Relaxed structures: amorphous SiO2/HfO2 with an oxide layer of 75% Ag and 25% Ba

Each slab has the added oxide between SiO2 below and HfO2 above. Learned potentials melted, quenched and relaxed it. DFT then relaxed only its middle, for up to 12 steps.

A slab (Ag6Ba2Hf24O101Si24), relaxed in r2SCAN:
157
Lattice="10.5 0 0 0 10.5 0 0 0 30" pbc="T T F"
O 4.485 0.013 5.333
O 4.401 7.62 5.396
O 4.502 2.638 5.879
Si 3.951 9.093 5.932
O 2.312 8.982 5.973
O 3.802 5.15 6.075
Si 5.057 1.201 6.33
O 6.688 1.162 6.495
O 2.048 3.235 6.707
Si 3.596 3.694 6.723
Si 4.222 6.594 6.676
O 0.42 6.954 7.11
Si 1.615 8.083 7.182
O 10.227 4.294 7.333
O 8.996 0.065 7.382
O 5.656 6.439 7.419
O 4.698 9.013 7.396
O 8.428 6.353 7.608
O 2.917 7.122 7.591
Si 7.608 0.792 7.811
O 4.47 0.941 7.847
Si 0.862 3.185 7.807
Si 9.959 5.845 7.849
O 0.477 1.61 7.99
O 0.916 9.347 7.983
Si 10.395 0.1 8.244
O 4.059 3.789 8.271
Si 6.963 6.134 8.311
Si 5.059 10.08 8.543
O 6.933 4.547 8.601
O 8.03 2.126 8.682
O 6.671 10.283 8.71
O 1.39 3.783 9.234
O 10.367 5.885 9.397
Si 7.129 3.222 9.547
Si 4.136 3.054 9.725
O 6.821 6.963 9.731
O 3.147 1.769 9.841
O 5.685 2.497 9.787
O 4.223 9.845 9.903
O 10.154 10.46 9.861
Ag 4.273 6.12 10.11
Si 0.903 4.963 10.233
Si 3.442 0.504 10.809
Ag 9.59 2.094 10.889
O 3.927 4.043 10.939
O 1.942 6.003 10.942
O 7.78 3.435 10.973
O 0.721 8.232 11.065
Si 0.484 9.812 11.13
O 1.934 0.002 11.242
Si 7.093 6.785 11.382
O 0.03 4.33 11.453
O 8.612 6.236 11.525
O 6.051 5.733 12.009
O 4.292 0.917 12.082
Si 1.457 7.159 12.06
O 6.992 8.162 12.241
Si 9.668 5.401 12.367
O 9.99 10.116 12.365
Ba 5.686 3.165 12.705
Ag 4.416 6.823 12.79
O 0.286 6.432 12.956
O 2.572 7.759 13.019
O 9.548 1.932 13.376
O 9.013 4.563 13.565
Ag 3.02 0.323 13.717
Si 9.693 0.338 13.777
Hf 7.081 8.49 14.239
Si 9.397 3.216 14.358
O 8.255 10.378 14.396
O 0.451 0.122 14.741
O 7.934 2.9 15.092
O 5.841 7.154 15.141
O 0.265 3.371 15.158
O 8.366 7.525 15.31
O 5.982 9.743 15.347
O 5.344 1.842 15.381
O 2.91 3.139 15.527
O 2.934 0.536 15.864
Ag 10.337 6.735 15.855
Hf 7.032 0.751 16.066
Si 3.875 1.871 16.098
Ba 3.784 8.43 16.079
Si 1.502 3.634 16.251
Si 7.378 3.748 16.427
O 5.96 4.537 16.498
Hf 0.624 0.381 16.729
O 8.41 4.954 16.686
O 1.212 5.201 16.681
Hf 7.068 6.531 16.683
O 9.19 0.959 16.94
O 0.142 9.04 17.262
O 1.129 2.461 17.355
O 7.207 2.541 17.431
O 4.197 2.024 17.708
O 6.814 0.032 17.918
O 2.989 4.161 17.945
O 8.031 7.512 18.107
O 2.047 0.262 18.242
O 5.524 6.367 18.155
O 2.4 7.554 18.222
Hf 4.958 4.356 18.498
Hf 1.802 5.702 18.625
O 4.597 8.965 18.724
Hf 8.341 1.413 18.81
Hf 9.654 8.332 18.859
Hf 2.499 2.226 18.96
Ag 8.31 5.028 19.449
O 10.458 6.343 19.44
Hf 2.6 9.232 19.393
O 9.341 2.854 19.672
O 9.191 10.273 19.678
Hf 5.699 10.463 19.709
O 6.56 1.816 19.755
O 3.678 5.681 19.82
O 1.423 4.026 19.95
O 6.221 4.334 19.997
Hf 5.094 7.295 19.96
O 3.944 3.058 20.245
O 0.83 8.817 20.168
O 3.754 0.36 20.421
O 1.367 1.386 20.471
O 6.429 8.854 20.592
O 9.036 7.977 20.856
O 3.503 8.147 21.022
Hf 0.107 2.859 21.211
Hf 5.678 2.787 21.446
Hf 2.89 4.537 21.486
Hf 10.29 6.446 21.626
O 6.061 6.646 21.642
Hf 10.149 9.819 21.622
O 6.341 0.776 21.789
O 1.796 6.147 21.934
Hf 2.7 1.056 22.169
O 9.89 4.48 22.215
O 9.848 1.312 22.311
O 1.947 2.984 22.341
Hf 7.562 8.099 22.25
O 4.581 4.608 22.443
O 7.369 3.187 22.507
O 1.414 10.111 22.472
O 0.328 8.022 22.72
Hf 2.419 8.18 22.724
O 8.504 9.778 22.868
O 4.416 1.798 22.993
O 8.626 6.521 22.956
Hf 8.138 1.437 23.427
O 3.536 9.912 23.424
Hf 5.456 10.363 23.406
Hf 5.223 6.321 23.466
Hf 8.262 4.563 23.641
O 6.021 8.391 23.576
O 3.469 7.052 23.968
O 6.608 5.322 24.44
O 8.86 2.908 24.546
O 6.696 0.744 24.597

A slab (Ag6Ba2Hf24O101Si24), relaxed in r2SCAN:
157
Lattice="10.5 0 0 0 10.5 0 0 0 29" pbc="T T F"
O 0.985 2.749 5.328
O 1.237 5.369 5.455
O 4.037 5.784 5.526
O 2.121 0.061 5.702
O 10.129 0.573 5.703
O 2.299 7.861 5.68
O 9.185 4.072 5.911
Si 1.067 1.28 6.037
Si 0.334 4.105 6.025
O 6.572 4.59 6.014
Si 2.515 6.272 6.003
O 8.583 8.67 6.007
O 7.373 2.01 6.09
O 6.233 7.219 6.074
Si 5.492 5.781 6.34
Si 7.741 3.559 6.542
O 6.373 9.893 6.547
Si 1.964 9.177 6.577
Si 9.562 9.841 6.615
Si 7.108 8.425 6.706
Si 7.122 0.737 7.105
O 0.416 9.106 7.127
O 8.574 0.166 7.632
O 1.441 1.63 7.606
O 0.587 4.054 7.626
O 2.531 6.176 7.62
O 5.068 5.57 7.9
O 2.905 9.26 7.903
O 7.752 3.458 8.197
O 3.155 3.699 8.171
Si 1.657 3.068 8.342
O 7.347 8.009 8.266
O 6.284 1.317 8.362
Si 3.575 5.255 8.455
Si 6.696 2.662 9.153
O 5.497 3.686 9.431
Si 2.442 9.255 9.564
Si 7.585 7.467 9.746
O 1.207 8.216 9.826
O 1.988 0.282 9.895
O 1.298 2.888 9.87
O 3.958 5.548 10.048
O 9.175 7.316 9.972
O 6.725 6.098 10.118
Si 5.501 5.034 10.354
Si 1.337 1.512 10.701
O 7.112 2.303 10.675
O 7.02 8.629 10.675
O 3.564 8.942 10.732
Si 0.009 7.733 10.857
O 10.269 1.161 10.969
O 10.167 9.151 11.699
O 5.881 4.366 11.831
O 0.248 6.546 11.861
Si 9.637 0.111 11.99
O 2.162 1.923 11.998
Si 6.216 2.75 11.984
O 7.933 0.081 12.052
O 4.853 1.935 12.22
Si 7.026 9.098 12.213
Si 3.981 9.098 12.341
O 5.526 9.55 12.463
Si 3.422 1.546 12.954
O 3.247 10.403 13.026
O 7.341 2.508 13.159
Ba 8.19 5.643 13.178
O 3.747 7.735 13.168
O 7.784 8.121 13.175
O 9.634 0.886 13.459
Si 7.978 1.055 13.571
Ag 1.008 7.055 13.802
O 3.179 2.288 14.329
O 7.214 0.152 14.55
O 5.469 6.154 14.639
Si 4.058 6.981 14.672
Ag 9.336 8.503 14.742
O 2.915 5.763 14.773
O 7.872 4.916 15.458
O 0.886 8.368 15.469
Ba 1.504 0.401 15.625
Hf 2.839 3.966 15.641
O 3.994 8.077 15.817
Ag 9.66 4.024 15.897
O 1.029 3.119 16.013
O 4.756 3.594 16.135
Ag 6.494 0.924 16.3
Hf 6.106 5.082 16.297
Ag 8.019 9.117 17.007
O 10.073 10.003 17.197
Hf 0.879 8.243 17.488
O 2.745 4.198 17.626
O 5.514 6.477 17.587
O 9.71 7.127 17.702
O 2.537 9.528 17.725
O 5.989 9.146 17.789
O 2.713 1.643 17.869
O 9.754 1.966 17.911
O 2.412 6.913 17.896
Hf 4.217 8.157 17.941
O 5.762 1.38 18.124
Hf 1.026 2.8 18.22
Ag 8.049 3.068 18.178
O 6.274 4.133 18.201
Hf 4.408 2.865 18.391
Hf 9.582 0.3 19.212
Hf 2.372 5.55 19.435
O 0.339 9.152 19.404
Hf 6.25 10.381 19.439
Hf 2.683 0.184 19.451
O 0.935 4.185 19.495
Hf 5.834 5.653 19.509
O 8.143 9.276 19.466
Hf 9.388 7.537 19.574
O 4.314 9.506 19.594
O 4.203 4.339 19.714
O 0.88 1.331 19.802
O 4.245 6.88 19.842
O 7.79 1.263 19.911
O 7.612 6.604 19.924
O 4.098 1.584 19.983
O 0.752 6.744 20.014
O 2.478 0.227 21.596
O 5.987 0.23 21.594
O 9.488 0.23 21.59
O 2.476 5.479 21.598
O 5.986 5.484 21.594
O 9.483 5.483 21.6
O 2.481 2.751 21.796
O 5.984 2.755 21.786
O 9.482 2.757 21.788
O 2.491 8.004 21.793
O 5.99 8.007 21.785
O 9.493 8.005 21.793
Hf 0.73 1.637 22.079
Hf 4.234 1.639 22.081
Hf 7.735 1.639 22.075
Hf 0.74 6.888 22.086
Hf 4.24 6.89 22.08
Hf 7.74 6.89 22.08
Hf 2.482 4.222 23.181
Hf 5.985 4.224 23.175
Hf 9.482 4.223 23.181
Hf 2.491 9.473 23.181
Hf 5.993 9.472 23.176
Hf 9.493 9.475 23.177
O 4.237 0.264 23.549
O 7.744 0.264 23.545
O 4.232 5.514 23.547
O 0.734 0.262 23.551
O 0.728 3.071 23.608
O 4.236 3.075 23.606
O 7.732 3.073 23.604
O 0.734 5.512 23.558
O 7.731 5.516 23.553
O 0.745 8.32 23.613
O 4.246 8.322 23.608
O 7.739 8.323 23.606

A slab (Ag6Ba2Hf24O101Si24), relaxed in r2SCAN:
157
Lattice="10.5 0 0 0 10.5 0 0 0 29" pbc="T T F"
O 3.092 10.142 5.443
O 5.09 1.649 5.461
O 2.459 2.173 5.476
O 7.808 2.2 5.726
O 2.63 7.328 5.75
Si 3.602 1.123 5.946
O 10.441 2.784 6.04
O 6.095 4.151 5.987
O 2.141 4.635 6.134
O 9.418 0.23 6.204
Si 6.279 2.517 6.177
O 0.182 6.115 6.196
Si 3.26 8.761 6.293
Si 1.507 3.139 6.373
Si 9.194 1.832 6.502
Si 1.749 6.162 6.526
O 4.846 8.746 6.517
O 8.343 5.433 6.633
O 9.32 8.074 6.76
O 6.265 6.781 6.933
Si 6.777 5.261 6.978
Si 9.443 6.507 7.132
O 7.219 9.412 7.055
Si 8.832 9.543 7.156
Si 6.088 8.315 7.423
O 3.617 1.126 7.577
O 6.202 2.205 7.776
O 2.619 8.9 7.771
O 1.699 2.822 7.968
O 8.988 1.961 8.127
O 1.749 6.509 8.134
O 6.53 4.688 8.477
Si 3.077 2.262 8.604
O 4.138 3.494 8.704
O 9.324 9.931 8.655
O 9.465 6.393 8.763
Si 2.61 7.685 8.846
Si 5.746 3.326 8.854
O 5.972 8.357 9.056
O 3.969 6.852 9.159
Si 9.398 0.903 9.345
O 0.37 0.98 10.023
O 2.878 1.603 10.041
Si 5.06 7.572 10.139
O 1.866 8.307 10.113
Si 9.34 6.557 10.329
O 6.035 3.028 10.408
O 8.32 1.07 10.53
O 8.719 8.014 10.707
O 8.316 5.441 10.918
Si 1.64 1.209 11.025
O 5.827 6.454 10.981
O 0.22 6.395 11.197
O 4.223 8.562 11.164
Si 2.628 8.8 11.446
O 2.187 10.309 11.772
Si 7.049 5.849 11.862
Si 5.92 3.042 12.04
Si 8.111 0.926 12.143
O 1.406 2.275 12.157
Si 8.451 8.355 12.282
Ag 2.756 4.071 12.354
O 6.762 1.738 12.541
O 7.847 9.818 12.459
O 6.597 4.479 12.573
Si 0.56 7.084 12.638
O 2.046 7.788 12.607
O 4.506 2.887 12.727
Ag 10.155 3.552 12.8
O 7.547 7.094 12.818
O 9.312 1.455 13.029
O 9.95 8.261 12.982
O 0.446 5.965 13.784
Ba 4.081 0.921 14.593
O 5.215 8.709 14.599
Ag 1.548 4.443 14.748
Ba 10.273 0.29 15.049
Ag 3.206 7.867 14.972
O 2.437 2.802 15.516
Ag 4.88 5.617 15.59
Ag 0.457 7.073 15.603
Si 6.399 8.395 15.618
O 7.605 9.513 15.595
O 2.142 9.823 15.566
O 6.864 6.809 15.757
O 5.931 8.659 17.222
O 3.583 1.052 17.293
O 8.839 1.17 17.261
O 8.827 4.496 17.298
O 3.614 4.772 17.287
O 1.03 1.12 17.378
O 6.313 1.202 17.425
O 6.316 4.447 17.389
O 1.101 4.653 17.423
O 0.863 7.99 17.409
O 3.412 8.01 17.444
Hf 2.369 2.824 17.517
Hf 7.665 6.172 17.618
O 8.544 8.048 17.57
Hf 2.332 9.886 17.572
Hf 7.6 9.968 17.67
Hf 7.619 2.828 17.827
Hf 2.367 6.322 17.919
Hf 4.927 1.097 18.905
Hf 10.238 1.106 18.925
Hf 10.227 4.545 18.912
Hf 4.963 4.603 18.913
Hf 4.891 8.171 18.933
O 3.846 2.886 19.004
Hf 10.06 8.09 18.969
O 9.092 6.237 19.148
O 3.802 9.869 19.134
O 9.064 9.92 19.129
O 9.056 2.825 19.232
O 6.351 6.421 19.182
O 1.106 2.846 19.325
O 3.826 6.336 19.309
O 1.074 9.824 19.308
O 6.356 2.869 19.424
O 1.077 6.343 19.436
O 6.348 9.857 19.383
O 5.208 1.105 21.049
O 10.459 1.11 21.038
O 10.454 4.606 21.038
O 10.456 8.107 21.04
O 5.204 4.6 21.051
O 5.205 8.096 21.051
O 2.488 1.104 21.233
O 7.736 1.103 21.243
O 2.484 4.609 21.236
O 2.485 8.107 21.235
O 7.734 8.102 21.246
O 7.731 4.6 21.251
Hf 6.619 2.85 21.538
Hf 1.37 2.856 21.517
Hf 1.369 6.357 21.519
Hf 6.619 6.351 21.538
Hf 1.37 9.857 21.519
Hf 6.622 9.852 21.533
Hf 3.954 1.103 22.63
Hf 9.211 1.104 22.628
Hf 3.952 4.604 22.632
Hf 9.211 4.601 22.63
Hf 3.953 8.103 22.632
Hf 9.209 8.103 22.629
O 0.006 2.856 22.995
O 2.807 2.856 23.046
O 5.249 2.85 23.01
O 5.25 6.349 23.01
O 0.005 6.354 22.996
O 0.005 9.858 22.994
O 5.249 9.853 23.001
O 8.064 2.85 23.063
O 2.807 6.357 23.051
O 8.065 6.354 23.059
O 2.806 9.855 23.054
O 8.063 9.854 23.06

A slab (Ag6Ba2Hf24O101Si24), relaxed in r2SCAN:
157
Lattice="10.5 0 0 0 10.5 0 0 0 29" pbc="T T F"
O 4.387 8.602 5.355
O 2.157 7.042 5.495
O 7.006 9.18 5.52
O 1.742 9.541 5.573
O 4.971 0.527 5.765
O 9.665 8.575 5.782
Si 2.89 8.423 5.931
Si 5.517 9.542 6.072
O 5.868 2.868 6.21
O 2.182 4.626 6.235
O 10.315 5.756 6.175
O 10.125 0.453 6.303
O 7.888 6.806 6.279
O 8.047 4.34 6.379
Si 8.16 8.385 6.354
Si 0.329 9.527 6.393
O 3.144 2.26 6.518
Si 1.388 6 6.472
Si 4.702 1.822 6.676
O 0.4 2.81 6.693
Si 8.85 5.644 6.843
Si 1.938 3.24 6.998
Si 7.188 3.207 7.101
Si 9.874 1.693 7.275
O 8.286 2.009 7.257
O 3.113 8.473 7.547
O 5.635 9.435 7.685
O 8.072 8.752 7.948
O 0.643 9.047 7.93
O 1.496 6.551 8.004
O 4.987 1.571 8.269
O 8.966 5.626 8.467
Si 1.843 8.073 8.472
O 1.97 3.516 8.582
O 6.578 3.609 8.571
O 10.328 1.296 8.759
Si 6.776 9.222 8.812
Si 5.509 2.662 9.319
O 7.152 0.031 9.66
O 4.263 3.576 9.719
O 6.185 8.111 9.828
Si 2.684 3.2 9.987
Si 8.646 5.287 10.029
Si 0.704 1.191 10.129
O 2.302 1.58 10.089
O 1.989 8.144 10.063
O 8.725 3.686 10.227
O 7.168 5.81 10.502
O 5.98 2.056 10.729
O 0.483 10.198 10.668
Si 6.882 0.719 11.117
O 9.639 6.016 11.125
Si 6.791 7.306 11.087
O 0.151 2.256 11.211
O 2.481 4.05 11.291
Si 1.302 8.973 11.304
Si 9.139 2.73 11.478
O 8.274 1.383 11.615
O 8.156 8.057 11.582
O 0.288 8.053 12.164
O 6.203 10.297 12.199
Ba 4.906 4.492 12.268
O 5.798 7.065 12.328
Si 9.393 7.21 12.291
O 2.469 9.492 12.268
Ag 1.025 5.099 12.383
Ag 4.112 8.242 12.358
Ag 3.992 0.646 12.636
O 9.02 3.654 12.775
O 4.829 2.375 13.685
O 8.964 6.958 13.8
Si 9.529 3.668 14.336
Ba 7.069 9.017 14.324
O 0.349 4.639 14.432
O 3.179 4.645 14.424
Ag 2.021 9.497 14.549
O 9.814 2.168 14.808
O 1.93 1.215 14.886
Hf 3.317 2.644 14.931
O 8.316 4.343 15.153
Ag 6.434 3.002 15.442
Ag 4.905 5.485 15.569
O 2.569 7.303 15.636
Hf 1.762 5.351 15.794
Hf 0.538 1.617 16.321
Hf 8.535 6.022 16.328
O 5.142 7.904 16.324
O 1.777 3.35 16.414
O 7.847 7.852 16.428
O 4.303 2.657 16.59
Si 3.562 8.188 16.599
O 3.277 9.79 16.625
O 6.641 5.307 16.804
O 0.037 5.761 16.855
O 10.158 10.439 16.968
O 6.576 10.149 17.369
O 9.73 2.856 17.477
O 3.056 5.172 17.454
O 6.874 2.604 17.94
Hf 6.544 8.208 17.948
O 1.918 1.272 18.03
Hf 3.112 2.962 18.184
O 3.206 7.933 18.179
Si 8.456 2.53 18.367
O 8.448 5.993 18.382
Hf 6.551 4.881 18.732
Hf 3.041 10.158 18.657
Hf 9.858 10.008 18.831
O 4.338 1.345 18.908
Hf 10.456 5.202 18.868
O 5.473 6.617 18.886
Hf 6.224 0.676 18.957
O 8.486 1.085 19.108
Hf 3.302 6.155 19.122
O 8.274 8.866 19.232
O 1.405 3.793 19.305
O 4.677 4.076 19.288
O 1.305 6.476 19.314
O 1.243 9.395 19.331
O 5.063 9.368 19.285
O 8.42 3.794 19.412
O 3.091 5.124 20.977
O 6.593 5.121 20.977
O 10.09 5.124 20.976
O 3.098 10.37 20.973
O 6.592 10.373 20.975
O 10.099 10.375 20.972
O 3.094 2.596 21.163
O 6.589 2.596 21.168
O 10.091 2.598 21.17
O 3.092 7.845 21.173
O 6.596 7.843 21.165
O 10.088 7.847 21.171
Hf 1.342 3.714 21.456
Hf 4.841 3.715 21.458
Hf 8.34 3.713 21.458
Hf 1.341 8.961 21.456
Hf 4.845 8.961 21.457
Hf 8.341 8.963 21.456
Hf 3.094 1.126 22.554
Hf 6.591 1.128 22.559
Hf 10.093 1.126 22.556
Hf 3.089 6.375 22.563
Hf 6.592 6.377 22.56
Hf 10.087 6.376 22.561
O 1.339 5.08 22.932
O 4.838 5.083 22.933
O 8.339 5.083 22.932
O 1.346 10.33 22.927
O 4.845 10.333 22.929
O 8.346 10.336 22.924
O 1.346 2.272 22.979
O 4.839 2.276 22.986
O 8.34 2.276 22.985
O 1.335 7.522 22.985
O 4.844 7.524 22.984
O 8.338 7.528 22.991

A slab (Ag6Ba2Hf24O101Si24), relaxed in r2SCAN:
157
Lattice="10.5 0 0 0 10.5 0 0 0 29" pbc="T T F"
O 1.002 2.716 5.429
O 2.104 0.169 5.492
O 9.487 4.816 5.547
O 2.278 7.878 5.451
O 1.642 5.239 5.558
O 3.65 2.209 5.694
O 10.461 9.365 5.754
Si 2.14 1.703 6.044
Si 0.465 4.179 5.972
Si 1.547 9.244 6.033
O 4.192 6.049 6.137
O 9.032 7.354 6.137
O 7.857 9.764 6.1
O 6.905 5.936 6.195
Si 2.596 6.413 6.156
O 5.622 3.816 6.293
Si 8.516 5.862 6.408
O 6.033 1.217 6.466
Si 4.952 2.414 6.642
Si 9.152 8.893 6.566
Si 5.515 5.344 6.809
Si 6.982 0.121 7.168
O 0.287 3.91 7.562
O 1.738 9.137 7.637
O 2.01 1.713 7.68
O 2.138 6.531 7.711
O 8.753 5.523 7.972
O 6.092 9.52 7.998
O 8.085 0.843 8.152
O 4.447 2.524 8.193
O 9.304 9.105 8.201
O 5.449 5.414 8.445
Si 2.284 7.912 8.533
O 3.814 0.083 8.56
Si 3.244 1.565 8.722
Si 9.769 4.477 8.662
O 3.886 8.082 8.782
Si 4.805 9.402 8.969
Si 8.963 10.345 9.181
Ag 6.922 2.517 9.418
O 9.107 3.328 9.529
O 0.023 5.52 9.719
O 10.267 0.456 9.946
O 1.506 7.703 9.937
Si 5.292 5.316 10.064
O 2.802 1.998 10.153
O 7.963 9.883 10.364
O 3.692 5.302 10.454
O 5.114 9.694 10.527
O 5.976 6.681 10.615
O 5.911 3.946 10.681
Si 0.698 6.546 10.754
Ag 8.097 6.013 10.851
Si 0.121 0.583 11.542
Ag 8.881 3.503 11.622
O 10.045 7.339 11.624
Si 2.712 2.005 11.746
O 1.548 5.689 11.834
Si 3.091 5.079 11.944
O 1.094 1.796 11.98
Si 7.901 10.084 11.973
Si 4.971 10.224 12.042
O 0.961 9.814 12.101
O 3.796 0.859 12.248
O 9.166 0.589 12.341
O 3.022 3.458 12.312
O 6.492 0.277 12.398
O 8.11 8.67 12.729
Ag 6.103 6.576 12.764
Ag 6.061 3.736 12.886
O 4.733 8.933 12.982
Si 9.39 7.695 13.105
O 3.754 5.746 13.204
O 8.632 3.598 13.642
Si 1.11 9.529 13.711
O 9.266 6.364 13.939
O 2.34 8.496 13.891
O 10.3 8.656 14.067
Si 3.901 8.684 14.37
O 1.219 0.313 14.672
O 6.726 6.546 14.769
Ba 1.781 5.964 14.871
Hf 8.13 5.017 15.011
O 6.415 3.706 15.056
O 4.015 10.043 15.199
Ba 9.017 1.751 15.28
O 4.21 7.462 15.32
O 3.875 2.11 15.865
O 9.91 4.33 15.919
Hf 2.602 0.591 16.221
Ag 5.851 0.043 16.522
Hf 5.778 6.789 16.481
Hf 5.311 3.198 16.638
O 4.657 5.13 16.986
O 7.454 5.518 16.98
O 6.571 8.55 17.124
O 6.779 1.911 17.191
O 1.6 2.002 17.302
O 1.931 5.174 17.267
O 1.659 9.28 17.263
Hf 0.334 3.825 17.647
O 9.449 2.384 17.822
O 3.682 0.226 18.064
O 4.03 7.189 18.424
O 4.187 3.26 18.532
O 9.208 7.73 18.495
O 9.086 10.367 18.53
Hf 3.318 5.196 18.585
Hf 0.158 9.112 18.659
O 9.902 5.026 18.81
Hf 3.048 8.845 18.849
Hf 7.563 8.919 18.808
Hf 7.905 1.835 18.864
Hf 8.089 5.566 18.91
Hf 2.76 1.916 18.98
O 7.158 3.74 19.344
O 6.707 0.194 19.441
O 1.726 3.662 19.402
O 6.801 7.129 19.45
O 1.482 7.657 19.377
O 1.519 0.097 19.488
O 2.84 1.969 21.046
O 8.087 1.965 21.034
O 8.09 5.472 21.037
O 2.84 8.962 21.046
O 8.088 8.963 21.041
O 2.843 5.466 21.053
O 0.316 1.967 21.236
O 5.56 1.957 21.234
O 0.317 5.464 21.24
O 5.565 5.46 21.243
O 0.315 8.965 21.234
O 5.564 8.958 21.24
Hf 1.431 0.214 21.526
Hf 6.678 0.21 21.523
Hf 1.433 3.715 21.534
Hf 6.676 3.709 21.518
Hf 1.434 7.215 21.531
Hf 6.682 7.21 21.528
Hf 4.096 1.957 22.631
Hf 9.343 1.964 22.62
Hf 4.099 5.457 22.636
Hf 9.343 5.464 22.623
Hf 4.096 8.956 22.631
Hf 9.346 8.964 22.623
O 2.804 0.214 22.997
O 8.052 0.22 22.992
O 10.493 0.214 23.049
O 2.804 3.709 23.009
O 8.051 3.716 22.985
O 2.804 7.216 23.008
O 8.053 7.215 23.002
O 10.493 7.216 23.049
O 5.247 0.207 23.056
O 5.247 3.704 23.053
O 10.491 3.713 23.055
O 5.247 7.206 23.058

A slab (Ag6Ba2Hf24O101Si24), relaxed in r2SCAN:
157
Lattice="10.5 0 0 0 10.5 0 0 0 29" pbc="T T F"
O 3.56 4.599 5.38
O 1.228 3.155 5.582
O 6.222 5.467 5.634
O 5.62 2.829 5.706
O 1.014 5.761 5.732
O 0.452 0.403 5.977
Si 5.069 4.354 6.026
Si 2.032 4.522 6.031
O 8.871 6.285 6.047
O 6.392 0.08 6.091
O 6.923 8.059 6.155
O 0.21 8.219 6.237
Si 7.275 6.494 6.389
Si 0.953 1.858 6.543
Si 10.4 6.647 6.534
Si 6.131 1.59 6.658
Si 10.399 9.663 6.91
Si 7.186 9.444 6.97
O 8.786 9.761 7.08
O 2.431 1.623 7.153
O 7.603 1.926 7.217
O 10.278 2.245 7.598
O 4.848 4.446 7.633
O 2.263 4.556 7.643
O 5.017 1.381 7.811
O 8.531 4.134 7.973
O 7.056 6.276 7.98
Si 8.781 2.547 8.105
O 0.083 6.417 8.144
Si 3.51 1.493 8.345
O 0.661 9.747 8.355
O 6.623 9.384 8.505
Si 3.548 4.322 8.602
Si 7.683 5.137 8.911
O 3.064 0.186 9.154
O 3.448 2.837 9.25
O 8.53 2.1 9.636
Si 10.251 6.315 9.703
O 6.58 4.504 9.897
O 3.611 5.344 9.858
O 8.733 5.851 9.926
Si 0.714 9.245 9.919
Si 6.368 9.347 10.074
O 10.461 7.832 10.257
O 0.687 5.168 10.367
O 4.799 9.123 10.397
O 6.849 0.285 10.59
O 2.163 8.942 10.615
Si 3.433 9.989 10.585
O 0.041 10.398 10.829
Si 7.737 1.547 10.945
O 7.229 8.247 10.853
O 0.524 2.507 11.159
Si 6.485 4.145 11.478
Si 3.575 5.078 11.459
O 6.625 2.54 11.557
Si 0.832 4.05 11.558
O 3.507 0.478 11.822
Si 10.446 1.157 11.872
O 2.415 4.074 11.928
O 4.952 4.396 11.968
O 8.844 1.349 12.093
O 3.405 6.454 12.297
O 7.486 4.81 12.491
Si 7.285 8.107 12.492
O 10.435 4.514 12.784
O 5.858 7.297 12.806
O 8.685 7.343 12.812
Ag 5.285 0.112 13.073
O 0.591 0.756 13.285
O 7.182 9.488 13.3
Si 4.352 7.233 13.361
Ba 0.731 8.498 13.501
Hf 8.951 5.486 13.686
O 3.497 8.554 13.791
Ag 2.758 1.179 13.92
Ag 5.016 2.888 13.903
O 4.448 6.611 14.89
Ag 0.066 2.323 15.007
O 10.316 6.461 14.957
O 7.621 6.506 15.122
O 8.941 4.18 15.339
O 6.123 3.955 15.482
O 4.922 10.173 15.739
Ba 7.562 9.741 15.844
Hf 3.845 8.576 15.873
O 1.907 9.651 15.917
Hf 6.067 5.899 16.051
Ag 4.281 1.592 16.199
O 8.777 1.475 16.565
Hf 9.228 6.067 16.583
Hf 7.637 3.245 16.68
O 5.723 7.735 17.026
O 1.08 1.562 17.086
O 3.424 3.246 17.116
O 9.047 7.954 17.083
Si 1.404 10.471 17.227
O 6.301 1.895 17.433
O 7.405 5.185 17.418
O 2.966 7.681 17.436
Ag 3.201 5.465 17.462
O 0.016 9.958 18.043
O 9.384 3.442 18.077
Hf 9.617 1.373 18.375
O 2.553 10.487 18.387
O 10.09 6.05 18.45
O 7.441 9.826 18.557
Hf 2.648 2.443 18.724
O 1.778 4.301 18.891
Hf 9.777 8.091 18.953
Hf 6.266 8.207 18.996
Hf 6.18 0.912 19.107
O 4.915 9.742 19.111
Hf 3.053 8.621 19.21
Hf 10.45 4.322 19.449
O 8.059 1.675 19.634
O 4.426 1.929 19.605
O 0.712 2.096 19.607
O 4.532 7.27 19.65
O 1.157 7.774 19.624
O 8.02 7.356 19.667
O 2.782 3.342 21.276
O 6.285 3.345 21.273
O 9.776 3.348 21.277
O 2.798 8.591 21.269
O 6.292 8.595 21.269
O 9.784 8.596 21.276
O 2.787 0.816 21.465
O 6.291 0.819 21.464
O 9.789 0.818 21.467
O 2.791 6.064 21.469
O 6.291 6.066 21.471
O 9.79 6.07 21.479
Hf 1.038 1.932 21.758
Hf 4.539 1.933 21.754
Hf 8.039 1.937 21.756
Hf 1.043 7.179 21.759
Hf 4.542 7.182 21.755
Hf 8.039 7.185 21.761
Hf 2.788 4.596 22.861
Hf 6.287 4.596 22.861
Hf 9.786 4.597 22.866
Hf 2.793 9.844 22.854
Hf 6.292 9.847 22.853
Hf 9.79 9.849 22.859
O 1.032 3.3 23.232
O 4.537 3.302 23.228
O 8.032 3.304 23.234
O 1.047 8.55 23.226
O 4.546 8.553 23.227
O 8.036 8.555 23.233
O 1.04 0.491 23.284
O 4.54 0.495 23.279
O 8.042 0.498 23.281
O 1.042 5.742 23.291
O 4.537 5.745 23.287
O 8.037 5.747 23.291
